Relaxed structures: Pbam PbZrO3(100) on F-43m HoAuSn(110)

1 cell of PbZrO3(100) on 3 of HoAuSn(110), with [001] along [1-1-2]; the film is strained by −0.8% and −2.6% in the plane and +1.8% along its normal. The learned potential PET-MAD placed the film on the substrate, for up to three pairs of terminations. DFT then relaxed up to 6 Å on each side of the interface, with the rest of the substrate held and the rest of the film rigid, and the same atoms of each slab alone.

The interface (30 Au, 30 Ho, 84 O, 28 Pb, 30 Sn and 28 Zr atoms), relaxed in r2SCAN+rVV10:
230
Lattice="4.6936 6.6378 0 -9.3873 6.6378 0 0 0 60.48" pbc="T T F"
Sn -7.042 6.595 7.661
Sn -2.348 6.595 7.661
Sn 2.345 6.595 7.661
Au -0.001 1.532 7.844
Au -4.695 8.17 7.844
Au -0.001 8.17 7.844
Ho -2.35 3.34 7.868
Ho 2.344 3.34 7.868
Ho -2.35 9.978 7.868
Ho 0 0.022 10.188
Sn -4.694 3.345 10.195
Sn 0 3.345 10.195
Au -7.04 5.004 10.219
Au -2.346 5.004 10.219
Au 2.347 5.004 10.219
Ho -4.693 6.66 10.188
Ho 0 6.66 10.188
Sn -4.694 9.983 10.195
Au 0 1.659 12.581
Ho -2.347 3.319 12.581
Ho 2.347 3.319 12.581
Sn -7.04 6.638 12.581
Sn -2.347 6.638 12.581
Sn 2.347 6.638 12.581
Au -4.694 8.297 12.581
Au 0 8.297 12.581
Ho -2.347 9.957 12.581
Ho 0 0 14.928
Sn -4.694 3.319 14.928
Sn 0 3.319 14.928
Au -7.04 4.978 14.928
Au -2.347 4.978 14.928
Au 2.347 4.978 14.928
Ho -4.694 6.638 14.928
Ho 0 6.638 14.928
Sn -4.694 9.957 14.928
Au 0 1.659 17.274
Ho -2.347 3.319 17.274
Ho 2.347 3.319 17.274
Sn -7.04 6.638 17.274
Sn -2.347 6.638 17.274
Sn 2.347 6.638 17.274
Au -4.694 8.297 17.274
Au 0 8.297 17.274
Ho -2.347 9.957 17.274
Ho 0 0 19.621
Sn -4.694 3.319 19.621
Sn 0 3.319 19.621
Au -7.04 4.978 19.621
Au -2.347 4.978 19.621
Au 2.347 4.978 19.621
Ho -4.694 6.638 19.621
Ho 0 6.638 19.621
Sn -4.694 9.957 19.621
Au 0 1.659 21.968
Ho -2.347 3.319 21.968
Ho 2.347 3.319 21.968
Sn -7.04 6.638 21.968
Sn -2.347 6.638 21.968
Sn 2.347 6.638 21.968
Au -4.694 8.297 21.968
Au 0 8.297 21.968
Ho -2.347 9.957 21.968
Ho 0 0 24.315
Sn -4.694 3.319 24.315
Sn 0 3.319 24.315
Au -7.04 4.978 24.315
Au -2.347 4.978 24.315
Au 2.347 4.978 24.315
Ho -4.694 6.638 24.315
Ho 0 6.638 24.315
Sn -4.694 9.957 24.315
Au -0.002 1.642 26.574
Sn -2.4 6.731 26.606
Sn 2.333 6.716 26.64
Au 0.018 8.369 26.642
Ho -7.025 9.91 26.605
Ho -2.34 3.42 26.728
Sn -6.944 6.659 26.737
Au -4.68 8.294 26.681
Ho -2.343 10.001 26.712
Au 2.456 4.908 28.807
Ho -0.162 6.361 28.781
Sn 0.063 3.247 28.9
Au -2.918 5.265 28.932
Ho -9.331 6.645 28.892
Sn -4.632 9.837 29.129
Au -2.337 11.568 29.066
Sn -0.105 9.813 29.2
Ho -5.045 6.676 30.395
O -0.22 6.311 30.862
Zr -1.552 4.622 31.519
O -2.42 2.802 31.572
Pb 2.017 4.509 31.711
Zr 0.84 8.004 31.662
Pb -0.152 1.187 31.8
O -5.048 6.686 32.452
O 2.088 6.738 32.518
O -0.016 3.973 32.564
Pb -4.347 10.021 32.619
O -7.624 8.498 32.743
O -2.406 5.596 32.942
O -2.328 10.797 32.853
O -4.66 12.34 32.967
O -0.259 8.539 33.104
Pb -7.163 6.306 33.821
O -0.6 1.522 33.96
O 2.218 4.513 34.097
Zr -3.838 6.431 34.176
O -3.079 8.339 34.251
Zr -1.473 9.687 34.313
Zr 0.961 2.931 34.392
Zr 3.268 6.244 34.41
Pb -2.542 2.978 34.59
O -4.716 4.545 34.62
Pb -0.309 6.308 34.689
O -0.476 3.822 35.588
O 1.991 7.351 35.59
O -2.432 5.899 35.785
O -5.023 6.94 35.904
O -0.596 8.489 35.874
O -7.426 8.815 35.907
O -2.382 10.647 35.968
O -5.079 12.196 35.95
O -2.874 3.193 36.99
Pb -5.006 4.761 36.974
Pb -2.619 7.964 37.073
O 0.019 6.116 37.151
Zr -6.156 7.997 37.256
Zr -3.812 11.313 37.258
Zr -1.462 4.679 37.359
Zr 0.883 7.993 37.356
O -4.677 9.435 37.47
Pb -0.327 1.38 37.554
Pb 2.089 4.66 37.596
O -7.608 6.532 37.612
O -0.339 3.557 38.638
O 2.314 7.296 38.632
O -2.526 5.652 38.804
O -0.386 8.665 38.807
O -7.104 9.121 38.809
O -5.194 11.831 38.804
O -5.22 7.02 38.968
O -2.572 10.761 38.967
O 0.004 1.146 39.995
Pb -7.275 6.305 40.048
Pb -4.998 9.663 40.011
O 1.765 4.882 40.133
Zr -1.452 9.638 40.249
Zr 0.899 3.006 40.348
Zr -3.798 6.323 40.251
Zr 3.242 6.322 40.35
Pb -2.585 2.986 40.548
O -2.929 8.199 40.459
O -4.688 4.462 40.607
Pb -0.309 6.341 40.584
O -0.527 3.706 41.629
O 2.117 7.442 41.63
O -2.408 5.807 41.793
O -0.502 8.515 41.799
O -7.222 8.973 41.801
O -5.086 11.984 41.798
O -5.035 6.876 41.959
O -2.386 10.613 41.963
O -2.913 3.214 42.984
Pb -5.025 4.694 43.042
Pb -2.606 7.978 43.002
O 0.019 6.116 43.135
Zr -6.156 7.997 43.24
Zr -3.812 11.313 43.243
Zr -1.462 4.679 43.343
Zr 0.883 7.993 43.34
Pb -0.327 1.38 43.539
O -4.677 9.435 43.454
Pb 2.089 4.66 43.58
O -7.608 6.532 43.597
O -0.339 3.557 44.622
O 2.314 7.296 44.617
O -2.526 5.652 44.789
O -0.386 8.665 44.791
O -7.104 9.121 44.794
O -5.194 11.831 44.789
O -5.22 7.02 44.952
O -2.572 10.761 44.951
O 0.004 1.146 45.979
Pb -7.275 6.305 46.032
Pb -4.998 9.663 45.996
O 1.765 4.882 46.118
Zr -3.798 6.323 46.236
Zr -1.452 9.638 46.233
Zr 0.899 3.006 46.332
Zr 3.242 6.322 46.334
O -2.929 8.199 46.444
Pb -2.585 2.986 46.533
O -4.688 4.462 46.591
Pb -0.309 6.341 46.568
O -0.535 3.662 47.593
O 2.142 7.459 47.587
O -2.399 5.788 47.73
O -0.484 8.498 47.731
O -7.188 8.956 47.771
O -5.068 11.961 47.776
O -4.985 6.891 47.984
O -2.383 10.566 47.988
O -2.912 3.21 48.907
Pb -2.566 7.945 48.908
Pb -4.994 4.682 48.968
O -0.001 6.129 49.07
Zr -6.169 8.059 49.224
Zr -3.875 11.3 49.223
Zr -1.413 4.622 49.328
Zr 0.946 7.967 49.322
O -4.573 9.36 49.483
Pb -0.395 1.435 49.735
O -7.443 6.411 49.654
Pb 1.988 4.743 49.905
O -0.279 3.547 50.499
O 2.339 7.236 50.486
O -2.618 5.565 50.721
O -0.341 8.786 50.721
O -6.955 9.081 50.843
O -5.11 11.695 50.84
O -5.164 7.027 51.144
O -2.573 10.694 51.147
Pb -7.271 6.293 51.882
Pb -5.096 9.727 51.907
Zr -3.689 6.237 52.127
Zr -1.332 9.571 52.128
O -2.611 7.972 52.669
O -4.89 4.605 52.761

The strained slab of Pbam PbZrO3(100) alone (84 O, 28 Pb and 28 Zr atoms), relaxed in r2SCAN+rVV10:
140
Lattice="4.6936 6.6378 0 -9.3873 6.6378 0 0 0 35.84" pbc="T T F"
O -0.169 6.452 6.938
O -2.666 3.239 7.137
Zr -1.483 4.913 7.618
Zr 0.842 8.206 7.618
Pb -0.021 1.362 7.822
Pb 1.997 4.924 7.775
O -0.033 4.044 8.56
O 2.143 7.127 8.562
O -7.546 8.645 8.886
O -4.708 12.666 8.883
O -2.365 5.764 9.056
O -0.251 8.755 9.058
O -5.018 7.275 9.158
O -2.558 10.75 9.154
Pb -4.593 9.603 9.531
Pb -7.126 6.42 9.918
O 2.187 4.785 10.021
O -0.493 1.701 10.137
Zr -3.754 6.473 10.432
Zr -1.378 9.836 10.433
Zr 1.062 3.081 10.468
Zr 3.422 6.413 10.468
Pb -2.407 3.058 10.738
O -2.976 8.442 10.719
O -4.639 4.64 10.77
Pb -0.188 6.469 10.849
O -0.352 3.968 11.706
O 2.111 7.453 11.705
O -7.187 9.025 11.935
O -4.941 12.207 11.942
O -2.281 5.995 11.972
O -0.439 8.6 11.972
O -4.916 6.969 12.185
O -2.237 10.756 12.188
O -2.718 3.279 13.095
Pb -4.935 4.847 13.213
Pb -2.521 8.12 13.179
O 0.12 6.249 13.285
Zr -6.055 8.13 13.39
Zr -3.71 11.447 13.393
Zr -1.361 4.812 13.493
Zr 0.984 8.127 13.49
O -4.575 9.568 13.604
Pb -0.226 1.513 13.689
Pb 2.19 4.794 13.73
O -7.507 6.665 13.746
O -0.238 3.691 14.772
O 2.416 7.429 14.767
O -2.425 5.785 14.939
O -0.285 8.798 14.941
O -7.002 9.254 14.943
O -5.093 11.965 14.939
O -5.119 7.153 15.102
O -2.471 10.894 15.101
O 0.105 1.279 16.129
Pb -4.897 9.796 16.146
Pb -7.173 6.439 16.182
O 1.867 5.015 16.268
Zr -3.696 6.457 16.386
Zr -1.351 9.771 16.383
Zr 1 3.14 16.482
Zr 3.344 6.456 16.484
O -2.828 8.333 16.594
Pb -2.484 3.12 16.683
O -4.587 4.595 16.741
Pb -0.208 6.474 16.718
O -0.426 3.839 17.763
O 2.218 7.575 17.764
O -2.307 5.94 17.927
O -0.4 8.648 17.933
O -7.121 9.107 17.935
O -4.985 12.117 17.932
O -4.934 7.009 18.093
O -2.285 10.747 18.097
O -2.812 3.347 19.118
Pb -2.505 8.111 19.136
Pb -4.924 4.827 19.177
O 0.12 6.249 19.27
Zr -6.055 8.13 19.375
Zr -3.71 11.447 19.377
Zr -1.361 4.812 19.478
Zr 0.984 8.127 19.474
O -4.575 9.568 19.589
Pb -0.226 1.513 19.673
Pb 2.19 4.794 19.715
O -7.507 6.665 19.731
O -0.238 3.691 20.757
O 2.416 7.429 20.751
O -2.425 5.785 20.923
O -0.285 8.798 20.925
O -7.002 9.254 20.928
O -5.093 11.965 20.923
O -5.119 7.153 21.087
O -2.471 10.894 21.086
O 0.105 1.279 22.113
Pb -4.897 9.796 22.13
Pb -7.173 6.439 22.167
O 1.867 5.015 22.252
Zr -3.696 6.457 22.37
Zr -1.351 9.771 22.368
Zr 1 3.14 22.467
Zr 3.344 6.456 22.469
O -2.828 8.333 22.578
Pb -2.484 3.12 22.667
O -4.587 4.595 22.726
Pb -0.208 6.474 22.702
O -0.434 3.796 23.727
O 2.243 7.592 23.721
O -2.298 5.922 23.864
O -0.383 8.631 23.865
O -7.087 9.089 23.906
O -4.966 12.094 23.911
O -4.884 7.025 24.118
O -2.282 10.699 24.122
O -2.811 3.343 25.041
Pb -2.465 8.078 25.043
Pb -4.893 4.815 25.102
O 0.1 6.263 25.205
Zr -6.068 8.192 25.358
Zr -3.774 11.434 25.358
Zr -1.312 4.756 25.462
Zr 1.048 8.1 25.456
O -4.472 9.493 25.617
O -7.342 6.544 25.788
Pb -0.294 1.569 25.869
Pb 2.089 4.876 26.039
O -0.178 3.681 26.633
O 2.44 7.369 26.62
O -2.517 5.698 26.856
O -0.239 8.919 26.855
O -6.854 9.214 26.978
O -5.009 11.828 26.974
O -5.062 7.161 27.278
O -2.472 10.827 27.281
Pb -7.17 6.426 28.017
Pb -4.995 9.86 28.042
Zr -3.588 6.37 28.262
Zr -1.231 9.705 28.262
O -2.51 8.105 28.803
O -4.789 4.738 28.895

The interface (30 Au, 30 Ho, 84 O, 28 Pb, 30 Sn and 28 Zr atoms), relaxed in r2SCAN+rVV10:
230
Lattice="4.6936 6.6378 0 -9.3873 6.6378 0 0 0 60.48" pbc="T T F"
Sn -7.042 6.595 7.519
Sn -2.348 6.595 7.519
Sn 2.345 6.595 7.519
Au -0.001 1.532 7.703
Ho -2.35 3.34 7.726
Ho 2.344 3.34 7.726
Au -4.695 8.17 7.703
Au -0.001 8.17 7.703
Ho -2.35 9.978 7.726
Ho 0 0.022 10.046
Ho -4.693 6.66 10.046
Ho 0 6.66 10.046
Sn -4.694 3.345 10.053
Sn 0 3.345 10.053
Au -7.04 5.004 10.077
Au -2.346 5.004 10.077
Au 2.347 5.004 10.077
Sn -4.694 9.983 10.053
Au 0 1.659 12.439
Ho -2.347 3.319 12.439
Ho 2.347 3.319 12.439
Sn -7.04 6.638 12.439
Sn -2.347 6.638 12.439
Sn 2.347 6.638 12.439
Au -4.694 8.297 12.439
Au 0 8.297 12.439
Ho -2.347 9.957 12.439
Ho 0 0 14.786
Sn -4.694 3.319 14.786
Sn 0 3.319 14.786
Au -7.04 4.978 14.786
Au -2.347 4.978 14.786
Au 2.347 4.978 14.786
Ho -4.694 6.638 14.786
Ho 0 6.638 14.786
Sn -4.694 9.957 14.786
Au 0 1.659 17.133
Ho -2.347 3.319 17.133
Ho 2.347 3.319 17.133
Sn -7.04 6.638 17.133
Sn -2.347 6.638 17.133
Sn 2.347 6.638 17.133
Au -4.694 8.297 17.133
Au 0 8.297 17.133
Ho -2.347 9.957 17.133
Ho 0 0 19.48
Sn -4.694 3.319 19.48
Sn 0 3.319 19.48
Au -7.04 4.978 19.48
Au -2.347 4.978 19.48
Au 2.347 4.978 19.48
Ho -4.694 6.638 19.48
Ho 0 6.638 19.48
Sn -4.694 9.957 19.48
Au 0 1.659 21.826
Ho -2.347 3.319 21.826
Ho 2.347 3.319 21.826
Sn -7.04 6.638 21.826
Sn -2.347 6.638 21.826
Sn 2.347 6.638 21.826
Au -4.694 8.297 21.826
Au 0 8.297 21.826
Ho -2.347 9.957 21.826
Ho 0 0 24.173
Sn -4.694 3.319 24.173
Sn 0 3.319 24.173
Au -7.04 4.978 24.173
Au -2.347 4.978 24.173
Au 2.347 4.978 24.173
Ho -4.694 6.638 24.173
Ho 0 6.638 24.173
Sn -4.694 9.957 24.173
Au -0.032 1.656 26.458
Ho -2.364 3.327 26.532
Sn -7.059 6.653 26.54
Sn -2.338 6.677 26.545
Sn 2.329 6.685 26.495
Au -4.694 8.262 26.513
Au -0.016 8.303 26.528
Ho -7.053 9.911 26.477
Ho -2.365 9.975 26.548
Au 2.374 4.953 28.701
Sn 0.039 3.308 28.791
Au -2.367 4.921 28.779
Au -2.3 11.528 28.823
Ho 0.028 6.632 28.873
Ho -4.676 6.663 28.875
Ho 4.662 6.655 28.896
Sn -4.717 9.89 28.98
Sn 0.043 9.869 29.113
O -0.343 0.244 30.931
O 1.65 3.822 31.634
Zr 0.536 2.136 31.701
Pb -7.231 5.214 31.669
Zr 2.922 5.385 31.717
Pb -0.871 5.608 32.013
O 1.779 6.539 32.707
O -0.865 2.803 32.77
O -7.699 7.709 32.918
O -5.597 5.785 33.024
O -2.609 10.148 33
O -5.218 11.373 33.056
O -2.641 5.038 33.182
O -0.928 7.518 33.219
Pb -5.305 3.783 34.177
O -0.133 5.103 34.195
Zr -6.398 7.076 34.405
Zr -4.065 10.347 34.437
Zr -1.749 3.693 34.507
Pb -2.782 6.964 34.49
Zr 0.649 7.1 34.476
O -4.962 8.52 34.466
O -3.047 2.183 34.629
Pb -0.581 0.43 34.686
Pb 1.708 3.809 34.793
O -7.949 5.66 34.867
O -0.358 2.707 35.715
O 2.069 6.095 35.684
O -5.375 5.88 35.921
O -2.593 9.779 35.904
O -2.603 4.776 36.051
O -0.624 7.535 36.067
O -7.231 8.025 36.11
O -5.248 10.816 36.121
O -0.307 0.248 37.118
Pb -7.547 5.39 37.108
O 1.533 3.925 37.293
Pb -5.315 8.758 37.302
Zr -4.023 5.368 37.398
Zr -1.678 8.683 37.4
Zr 0.672 2.049 37.501
Zr 3.015 5.365 37.498
O -3.16 7.242 37.612
Pb -2.817 2.02 37.696
Pb -0.53 5.391 37.738
O -4.92 3.51 37.754
O -0.76 2.735 38.78
O 1.88 6.482 38.774
O -0.728 7.553 38.946
O -7.443 8.009 38.946
O -5.316 11.03 38.949
O -2.647 4.849 38.951
O -5.256 5.924 39.11
O -2.612 9.668 39.109
O -3.148 2.254 40.137
Pb -5.245 3.749 40.19
Pb -2.838 7.015 40.153
O -0.213 5.16 40.275
Zr -6.387 7.033 40.393
Zr -4.043 10.349 40.391
Zr -1.692 3.718 40.49
Zr 0.653 7.033 40.492
O -4.907 8.477 40.601
Pb -0.55 0.426 40.69
Pb 1.854 3.691 40.726
O -7.845 5.573 40.749
O -0.557 2.606 41.771
O 2.083 6.344 41.772
O -2.747 4.688 41.943
O -0.62 7.705 41.94
O -7.337 8.171 41.934
O -5.419 10.871 41.941
O -5.453 6.051 42.101
O -2.813 9.794 42.105
O -0.226 0.193 43.126
Pb -5.224 8.708 43.144
Pb -7.514 5.333 43.184
O 1.533 3.925 43.277
Zr -4.023 5.368 43.382
Zr -1.678 8.683 43.385
Zr 0.672 2.049 43.485
Zr 3.015 5.365 43.482
O -3.16 7.242 43.596
Pb -2.817 2.02 43.681
O -4.92 3.51 43.739
Pb -0.53 5.391 43.722
O -0.76 2.735 44.764
O 1.88 6.482 44.759
O -2.647 4.849 44.936
O -0.728 7.553 44.931
O -7.443 8.009 44.931
O -5.316 11.03 44.933
O -5.256 5.924 45.094
O -2.612 9.668 45.093
O -3.148 2.254 46.121
Pb -2.838 7.015 46.138
Pb -5.245 3.749 46.174
O -0.213 5.16 46.26
Zr -6.387 7.033 46.378
Zr -4.043 10.349 46.375
Zr -1.692 3.718 46.474
Zr 0.653 7.033 46.477
O -4.907 8.477 46.586
Pb -0.55 0.426 46.675
Pb 1.854 3.691 46.71
O -7.845 5.573 46.733
O -2.765 4.777 47.839
O -0.703 7.69 47.841
O -7.441 8.213 47.819
O -5.505 10.944 47.823
O -0.692 2.618 47.883
O 2.025 6.454 47.88
O -5.467 6.216 48.132
O -2.967 9.753 48.132
O -0.125 0.117 48.985
Pb -7.48 5.316 49.149
Pb -5.06 8.591 49.057
Zr 0.681 2.049 49.436
O -5.095 3.63 49.439
O 1.573 3.893 49.366
Zr -4.021 5.315 49.387
Zr 3.014 5.351 49.431
Zr -1.631 8.695 49.386
Pb -0.624 5.45 49.517
O -3.201 7.269 49.46
Pb -2.799 2.013 49.705
O -2.508 4.923 50.736
O -0.761 7.4 50.736
O -0.814 2.324 50.813
O 2.253 6.668 50.811
O -7.654 7.777 50.998
O -5.17 11.308 51.007
O -5.116 6.132 51.102
O -2.774 9.453 51.098
Pb -2.623 6.858 51.915
Pb -0.746 0.547 52.134
Zr -6.367 7.002 52.234
Zr -4.006 10.345 52.235
O -5.18 8.665 52.784
O -7.62 5.413 52.857

The strained slab of Pbam PbZrO3(100) alone (84 O, 28 Pb and 28 Zr atoms), relaxed in r2SCAN+rVV10:
140
Lattice="4.6936 6.6378 0 -9.3873 6.6378 0 0 0 35.84" pbc="T T F"
O 1.795 3.64 6.996
O 4.116 6.977 7.056
Zr 0.589 2.026 7.617
Zr 2.915 5.316 7.617
Pb -2.71 11.804 7.787
Pb -0.837 5.501 7.85
O -0.545 3.068 8.75
O 1.554 6.038 8.749
O -7.669 7.699 8.866
O -5.186 11.211 8.866
O -2.613 4.968 9.12
O -5.697 5.682 9.075
O -0.926 7.354 9.121
O -2.628 10.022 9.075
O 1.761 8.643 10.34
Pb -0.68 10.368 10.258
Pb -2.797 6.887 10.37
Zr -6.444 7.022 10.436
Zr -4.139 10.281 10.436
Zr -1.797 3.663 10.481
Zr 0.576 7.02 10.48
O -4.992 8.439 10.467
O -0.273 5.103 10.672
Pb 4.011 7.053 10.68
Pb 1.577 3.793 10.802
O -3.341 12.25 10.823
O -0.441 2.559 11.698
O 2.069 6.109 11.697
O -5.462 5.829 11.927
O -2.685 9.752 11.925
O -2.771 4.601 12.022
O -0.63 7.624 12.024
O -7.29 7.997 12.096
O -5.339 10.754 12.097
O 4.356 6.809 13.129
Pb -2.952 11.974 13.107
O 1.459 3.878 13.281
Pb -5.381 8.714 13.305
Zr -4.097 5.321 13.386
Zr -1.752 8.636 13.388
Zr 0.598 2.002 13.489
Zr 2.941 5.318 13.486
O -3.234 7.195 13.6
Pb -0.604 5.345 13.726
Pb 1.802 8.611 13.684
O -0.3 10.101 13.742
O -0.834 2.688 14.768
O 1.806 6.435 14.762
O -2.721 4.802 14.939
O -0.802 7.506 14.935
O -7.518 7.962 14.934
O -5.39 10.983 14.937
O -5.33 5.878 15.098
O -2.686 9.621 15.097
Pb -2.912 6.968 16.141
O 1.471 8.845 16.125
Pb -0.625 10.34 16.178
O -0.287 5.113 16.263
Zr -6.461 6.986 16.381
Zr -4.117 10.302 16.379
Zr -1.766 3.671 16.478
Zr 0.579 6.986 16.48
O -4.982 8.43 16.589
Pb 1.78 3.644 16.714
Pb 4.07 7.017 16.678
O -3.225 12.164 16.737
O -0.632 2.559 17.759
O 2.009 6.297 17.76
O -2.821 4.641 17.931
O -0.694 7.658 17.928
O -7.411 8.124 17.922
O -5.493 10.824 17.929
O -5.527 6.004 18.089
O -2.887 9.747 18.093
O 4.393 6.784 19.114
Pb -5.298 8.661 19.132
Pb -2.894 11.924 19.172
O 1.459 3.878 19.265
Zr -4.097 5.321 19.37
Zr -1.752 8.636 19.373
Zr 0.598 2.002 19.474
Zr 2.941 5.318 19.47
O -3.234 7.195 19.584
Pb -0.604 5.345 19.71
Pb 1.802 8.611 19.669
O -0.3 10.101 19.727
O 1.806 6.435 20.747
O -0.834 2.688 20.753
O -2.721 4.802 20.924
O -0.802 7.506 20.919
O -7.518 7.962 20.919
O -5.39 10.983 20.921
O -5.33 5.878 21.082
O -2.686 9.621 21.081
Pb -2.912 6.968 22.126
O 1.471 8.845 22.109
O -0.287 5.113 22.248
Pb -0.625 10.34 22.162
Zr -6.461 6.986 22.366
Zr -4.117 10.302 22.363
Zr -1.766 3.671 22.462
Zr 0.579 6.986 22.465
O -4.982 8.43 22.574
Pb 1.78 3.644 22.698
Pb 4.07 7.017 22.663
O -3.225 12.164 22.721
O -2.839 4.73 23.828
O -0.777 7.643 23.829
O -7.515 8.166 23.807
O -5.579 10.898 23.811
O -0.766 2.571 23.871
O 1.951 6.407 23.869
O -5.541 6.169 24.12
O -3.041 9.706 24.12
O 4.494 6.708 24.973
Pb -5.134 8.544 25.045
Pb -2.86 11.906 25.137
Zr 0.607 2.002 25.424
O 1.499 3.846 25.354
Zr -4.095 5.268 25.375
Zr 2.94 5.305 25.419
O -3.275 7.222 25.448
Zr -1.705 8.648 25.374
O -0.475 10.22 25.427
Pb -0.698 5.403 25.505
Pb 1.821 8.604 25.694
O -2.582 4.876 26.724
O -0.836 7.353 26.724
O -0.888 2.277 26.801
O 2.179 6.621 26.799
O -7.728 7.73 26.986
O -5.245 11.261 26.995
O -5.19 6.085 27.09
O -2.848 9.406 27.086
Pb -2.697 6.811 27.902
Pb 3.874 7.138 28.122
Zr -6.441 6.955 28.222
Zr -4.08 10.298 28.223
O -5.254 8.619 28.772
O -3 12.004 28.845
